Relaxed structures: F-43m SiC(110) on P-3m1 Ge2Sb2Te5(0001)

7 cells of SiC(110) on 6 of Ge2Sb2Te5(0001), with [001] along [11-20]; the film is strained by +2.4% and −2.5% in the plane and +0.6% along its normal. The learned potential PET-MAD placed the film on the substrate, for up to three pairs of terminations. DFT then relaxed up to 6 Å on each side of the interface, with the rest of the substrate held and the rest of the film rigid, and the same atoms of each slab alone.

The interface (84 C, 24 Ge, 24 Sb, 84 Si and 60 Te atoms), relaxed in r2SCAN+rVV10:
276
Lattice="4.2433 0 0 0 22.0486 0 0 0 64" pbc="T T F"
Te 2.125 1.227 6.517
Te 0.003 4.902 6.517
Te 2.125 8.577 6.517
Te 0.003 12.251 6.517
Te 2.125 15.926 6.517
Te 0.003 19.601 6.517
Sb 0.006 0.004 8.223
Sb 2.127 3.679 8.223
Sb 0.006 7.353 8.223
Sb 2.127 11.028 8.223
Sb 0.006 14.703 8.223
Sb 2.127 18.378 8.223
Te 0.002 2.452 10.239
Te 2.124 6.127 10.239
Te 0.002 9.802 10.239
Te 2.124 13.476 10.239
Te 0.002 17.151 10.239
Te 2.124 20.826 10.239
Ge 2.122 1.225 11.898
Ge 0 4.9 11.898
Ge 2.122 8.575 11.898
Ge 0 12.249 11.898
Ge 2.122 15.924 11.898
Ge 0 19.599 11.898
Te 0 0 13.617
Te 2.122 3.675 13.617
Te 0 7.35 13.617
Te 2.122 11.024 13.617
Te 0 14.699 13.617
Te 2.122 18.374 13.617
Ge 0 2.45 15.336
Ge 2.122 6.125 15.336
Ge 0 9.799 15.336
Ge 2.122 13.474 15.336
Ge 0 17.149 15.336
Ge 2.122 20.824 15.336
Te 2.122 1.225 16.995
Te 0 4.9 16.995
Te 2.122 8.575 16.995
Te 0 12.249 16.995
Te 2.122 15.924 16.995
Te 0 19.599 16.995
Sb 0 0 19.024
Sb 2.122 3.675 19.024
Sb 0 7.35 19.024
Sb 2.122 11.024 19.024
Sb 0 14.699 19.024
Sb 2.122 18.374 19.024
Te 0 2.45 20.727
Te 2.122 6.125 20.727
Te 0 9.799 20.727
Te 2.122 13.474 20.727
Te 0 17.149 20.727
Te 2.122 20.824 20.727
Te 2.122 1.225 23.837
Te 0 4.9 23.837
Te 2.122 8.575 23.837
Te 0 12.249 23.837
Te 2.122 15.924 23.837
Te 0 19.599 23.837
Sb 0 0 25.54
Sb 2.122 3.675 25.54
Sb 0 7.35 25.54
Sb 2.122 11.024 25.54
Sb 0 14.699 25.54
Sb 2.122 18.374 25.54
Te 0 2.45 27.569
Te 2.122 6.125 27.569
Te 0 9.799 27.569
Te 2.122 13.474 27.569
Te 0 17.149 27.569
Te 2.122 20.824 27.569
Ge 2.122 1.225 29.229
Ge 0 4.9 29.229
Ge 2.122 8.575 29.229
Ge 0 12.249 29.229
Ge 2.122 15.924 29.229
Ge 0 19.599 29.229
Te 0 0 30.947
Te 2.122 3.675 30.947
Te 0 7.35 30.947
Te 2.122 11.024 30.947
Te 0 14.699 30.947
Te 2.122 18.374 30.947
Ge 0 2.45 32.666
Ge 2.122 6.125 32.666
Ge 0 9.799 32.666
Ge 2.122 13.474 32.666
Ge 0 17.149 32.666
Ge 2.122 20.824 32.666
Te 2.166 8.6 34.216
Te 2.15 1.221 34.308
Te 0.089 4.953 34.34
Te 4.126 12.247 34.344
Te 2.13 15.895 34.259
Te 4.102 19.572 34.414
Sb 1.945 3.408 36.131
Sb 2.301 10.995 36.192
Sb 4.069 14.964 36.415
Sb 2.243 18.514 36.451
Sb 0.003 7.884 36.665
Sb 0.901 0.835 37.064
Te 2.148 13.501 37.894
Te 2.265 6.5 38.128
Te 2.891 20.672 38.171
Te 3.883 17.127 38.55
Te 3.985 10.025 38.672
Te 3.514 2.576 39.081
Si 1.75 7.372 40.547
C 0.895 9.043 40.532
C 0.937 15.36 40.538
C 0.919 18.457 40.529
Si 1.78 20.103 40.514
C 0.816 5.81 40.585
C 0.938 12.121 40.562
Si 1.789 13.743 40.573
Si 1.901 16.902 40.621
C 0.859 21.681 40.552
Si 1.799 1.16 40.68
C 0.736 2.707 40.671
Si 1.742 4.276 40.691
Si 1.904 10.592 40.657
C 2.956 7.446 42.02
Si 4.069 12.159 42.039
C 3.022 13.746 42.011
Si 4.072 15.333 42.027
Si 4.053 18.488 42.035
C 2.981 20.054 42.01
Si 4.021 21.642 42.044
C 2.938 1.158 42.148
C 2.917 4.272 42.133
Si 3.98 5.842 42.06
Si 4.033 9.004 42.068
C 3.028 10.58 42.108
C 3.031 16.908 42.083
Si 3.948 2.715 42.21
C 0.809 5.875 43.638
Si 1.89 7.437 43.616
C 0.854 9.013 43.625
Si 1.91 10.597 43.64
C 0.865 12.174 43.626
Si 1.927 13.749 43.604
C 0.868 15.32 43.618
Si 1.918 16.901 43.623
C 0.859 18.479 43.617
Si 1.908 20.051 43.602
C 0.825 21.613 43.637
Si 1.869 1.128 43.679
C 0.829 2.719 43.689
Si 1.855 4.305 43.679
C 2.963 1.14 45.199
Si 4.002 2.718 45.213
C 2.96 4.301 45.194
Si 4.012 5.878 45.19
C 2.961 7.447 45.17
Si 4.024 9.018 45.177
C 2.976 10.595 45.182
Si 4.034 12.176 45.173
C 2.979 13.747 45.169
Si 4.037 15.322 45.168
C 2.978 16.896 45.177
Si 4.031 18.474 45.169
C 2.966 20.043 45.17
Si 4.019 21.609 45.184
Si 1.9 1.146 46.731
C 0.847 2.72 46.731
Si 1.9 4.295 46.731
C 0.847 5.87 46.731
Si 1.9 7.445 46.731
C 0.847 9.02 46.731
Si 1.9 10.595 46.731
C 0.847 12.17 46.731
Si 1.9 13.745 46.731
C 0.847 15.32 46.731
Si 1.9 16.895 46.731
C 0.847 18.47 46.731
Si 1.9 20.044 46.731
C 0.847 21.619 46.731
C 2.968 1.145 48.278
Si 4.021 2.721 48.278
C 2.968 4.295 48.278
Si 4.021 5.87 48.278
C 2.968 7.445 48.278
Si 4.021 9.02 48.278
C 2.968 10.595 48.278
Si 4.021 12.17 48.278
C 2.968 13.745 48.278
Si 4.021 15.32 48.278
C 2.968 16.895 48.278
Si 4.021 18.47 48.278
C 2.968 20.044 48.278
Si 4.021 21.619 48.278
Si 1.9 1.146 49.825
C 0.847 2.72 49.824
Si 1.9 4.295 49.825
C 0.847 5.87 49.824
Si 1.9 7.445 49.825
C 0.847 9.02 49.824
Si 1.9 10.595 49.825
C 0.847 12.17 49.824
Si 1.9 13.745 49.825
C 0.847 15.32 49.824
Si 1.9 16.895 49.825
C 0.847 18.47 49.824
Si 1.9 20.044 49.825
C 0.847 21.619 49.824
C 2.968 1.145 51.371
Si 4.021 2.721 51.371
C 2.968 4.295 51.371
Si 4.021 5.87 51.371
C 2.968 7.445 51.371
Si 4.021 9.02 51.371
C 2.968 10.595 51.371
Si 4.021 12.17 51.371
C 2.968 13.745 51.371
Si 4.021 15.32 51.371
C 2.968 16.895 51.371
Si 4.021 18.47 51.371
C 2.968 20.044 51.371
Si 4.021 21.619 51.371
Si 1.903 1.146 52.919
C 0.851 2.721 52.915
Si 1.903 4.296 52.919
C 0.851 5.871 52.915
Si 1.903 7.446 52.919
C 0.851 9.021 52.915
Si 1.903 10.595 52.919
C 0.851 12.171 52.915
Si 1.903 13.745 52.919
C 0.851 15.32 52.915
Si 1.903 16.895 52.919
C 0.851 18.47 52.915
Si 1.903 20.045 52.919
C 0.851 21.62 52.915
Si 4.02 2.72 54.445
Si 4.02 5.87 54.445
Si 4.02 9.019 54.445
Si 4.02 12.169 54.445
Si 4.02 15.319 54.445
Si 4.02 18.469 54.445
Si 4.02 21.619 54.445
C 2.965 1.145 54.47
C 2.965 4.295 54.47
C 2.965 7.445 54.47
C 2.965 10.594 54.47
C 2.965 13.744 54.47
C 2.965 16.894 54.47
C 2.965 20.044 54.47
C 0.873 2.721 56.023
C 0.873 5.871 56.023
C 0.873 9.021 56.023
C 0.873 12.171 56.023
C 0.873 15.321 56.023
C 0.873 18.471 56.023
C 0.873 21.62 56.023
Si 1.903 1.146 56.056
Si 1.903 4.296 56.056
Si 1.903 7.446 56.056
Si 1.903 10.595 56.056
Si 1.903 13.745 56.056
Si 1.903 16.895 56.056
Si 1.903 20.045 56.056
Si 3.8 2.721 57.317
Si 3.8 5.871 57.317
Si 3.8 9.021 57.317
Si 3.8 12.17 57.317
Si 3.8 15.32 57.317
Si 3.8 18.47 57.317
Si 3.8 21.62 57.317
C 3.012 1.145 57.544
C 3.012 4.294 57.544
C 3.012 7.444 57.544
C 3.012 10.594 57.544
C 3.012 13.744 57.544
C 3.012 16.894 57.544
C 3.012 20.043 57.544

The strained slab of F-43m SiC(110) alone (84 C and 84 Si atoms), relaxed in r2SCAN+rVV10:
168
Lattice="4.2433 0 0 0 22.0486 0 0 0 30.24" pbc="T T F"
C 0.844 2.757 6.607
C 0.844 5.907 6.607
C 0.844 9.057 6.607
C 0.844 12.207 6.607
C 0.844 15.357 6.607
C 0.844 18.507 6.607
C 0.844 21.656 6.607
Si 1.658 1.183 6.832
Si 1.658 4.332 6.832
Si 1.658 7.482 6.832
Si 1.657 10.632 6.832
Si 1.657 13.782 6.832
Si 1.658 16.932 6.832
Si 1.658 20.082 6.832
C 2.958 1.182 8.141
Si 3.99 2.757 8.102
C 2.957 4.332 8.141
Si 3.99 5.907 8.102
C 2.958 7.482 8.141
Si 3.99 9.057 8.102
C 2.957 10.632 8.141
Si 3.99 12.207 8.102
C 2.957 13.782 8.141
Si 3.99 15.357 8.102
C 2.958 16.932 8.141
Si 3.99 18.506 8.102
C 2.958 20.081 8.141
Si 3.99 21.656 8.102
Si 1.861 1.182 9.716
C 0.804 2.757 9.699
Si 1.86 4.332 9.716
C 0.804 5.907 9.699
Si 1.86 7.482 9.716
C 0.804 9.057 9.699
Si 1.861 10.632 9.716
C 0.804 12.207 9.699
Si 1.86 13.781 9.716
C 0.804 15.357 9.7
Si 1.861 16.932 9.716
C 0.804 18.507 9.7
Si 1.86 20.082 9.716
C 0.803 21.657 9.7
Si 3.992 2.757 11.248
Si 3.992 5.907 11.248
Si 3.992 9.056 11.248
Si 3.992 12.207 11.248
Si 3.992 15.356 11.248
Si 3.992 18.506 11.248
Si 3.991 21.656 11.248
C 2.938 1.182 11.253
C 2.938 4.332 11.253
C 2.937 7.482 11.253
C 2.938 10.631 11.253
C 2.937 13.782 11.253
C 2.937 16.931 11.253
C 2.937 20.081 11.253
Si 1.866 1.183 12.801
C 0.813 2.757 12.8
Si 1.866 4.332 12.801
C 0.813 5.907 12.8
Si 1.866 7.482 12.801
C 0.813 9.057 12.8
Si 1.866 10.632 12.801
C 0.813 12.207 12.8
Si 1.866 13.782 12.801
C 0.813 15.357 12.8
Si 1.866 16.931 12.801
C 0.813 18.506 12.8
Si 1.866 20.081 12.801
C 0.813 21.656 12.8
C 2.935 1.182 14.347
Si 3.988 2.757 14.348
C 2.935 4.332 14.347
Si 3.988 5.907 14.348
C 2.935 7.482 14.347
Si 3.988 9.057 14.348
C 2.935 10.632 14.347
Si 3.988 12.207 14.348
C 2.935 13.782 14.347
Si 3.988 15.357 14.348
C 2.935 16.931 14.347
Si 3.988 18.506 14.348
C 2.935 20.081 14.347
Si 3.988 21.656 14.348
Si 1.866 1.183 15.894
C 0.813 2.757 15.894
Si 1.866 4.332 15.894
C 0.813 5.907 15.894
Si 1.866 7.482 15.894
C 0.813 9.057 15.894
Si 1.866 10.632 15.894
C 0.813 12.207 15.894
Si 1.866 13.782 15.894
C 0.813 15.357 15.894
Si 1.866 16.931 15.894
C 0.813 18.506 15.894
Si 1.866 20.081 15.894
C 0.813 21.656 15.894
C 2.935 1.182 17.441
Si 3.988 2.757 17.441
C 2.935 4.332 17.441
Si 3.988 5.907 17.441
C 2.935 7.482 17.441
Si 3.988 9.057 17.441
C 2.935 10.632 17.441
Si 3.988 12.207 17.441
C 2.935 13.782 17.441
Si 3.988 15.357 17.441
C 2.935 16.931 17.441
Si 3.988 18.506 17.441
C 2.935 20.081 17.441
Si 3.988 21.656 17.441
Si 1.869 1.183 18.989
C 0.817 2.758 18.985
Si 1.869 4.333 18.989
C 0.817 5.908 18.985
Si 1.869 7.483 18.989
C 0.817 9.057 18.985
Si 1.869 10.632 18.989
C 0.817 12.207 18.985
Si 1.869 13.782 18.989
C 0.817 15.357 18.985
Si 1.869 16.932 18.989
C 0.817 18.507 18.985
Si 1.869 20.082 18.989
C 0.817 21.657 18.985
C 2.931 1.182 20.54
Si 3.986 2.757 20.514
C 2.931 4.332 20.54
Si 3.986 5.906 20.514
C 2.931 7.481 20.54
Si 3.986 9.056 20.514
C 2.931 10.631 20.54
Si 3.986 12.206 20.514
C 2.931 13.781 20.54
Si 3.986 15.356 20.514
C 2.931 16.931 20.54
Si 3.986 18.506 20.514
C 2.931 20.081 20.54
Si 3.986 21.655 20.514
Si 1.869 1.183 22.126
C 0.839 2.758 22.092
Si 1.869 4.332 22.126
C 0.839 5.908 22.092
Si 1.869 7.482 22.126
C 0.839 9.058 22.092
Si 1.869 10.632 22.126
C 0.839 12.208 22.092
Si 1.869 13.782 22.126
C 0.839 15.358 22.092
Si 1.869 16.932 22.126
C 0.839 18.507 22.092
Si 1.869 20.082 22.126
C 0.839 21.657 22.092
Si 3.767 2.758 23.387
Si 3.767 5.908 23.387
Si 3.767 9.057 23.387
Si 3.767 12.207 23.387
Si 3.767 15.357 23.387
Si 3.767 18.507 23.387
Si 3.767 21.657 23.387
C 2.979 1.181 23.614
C 2.979 4.331 23.614
C 2.979 7.481 23.614
C 2.979 10.631 23.614
C 2.979 13.78 23.614
C 2.979 16.93 23.614
C 2.979 20.08 23.614
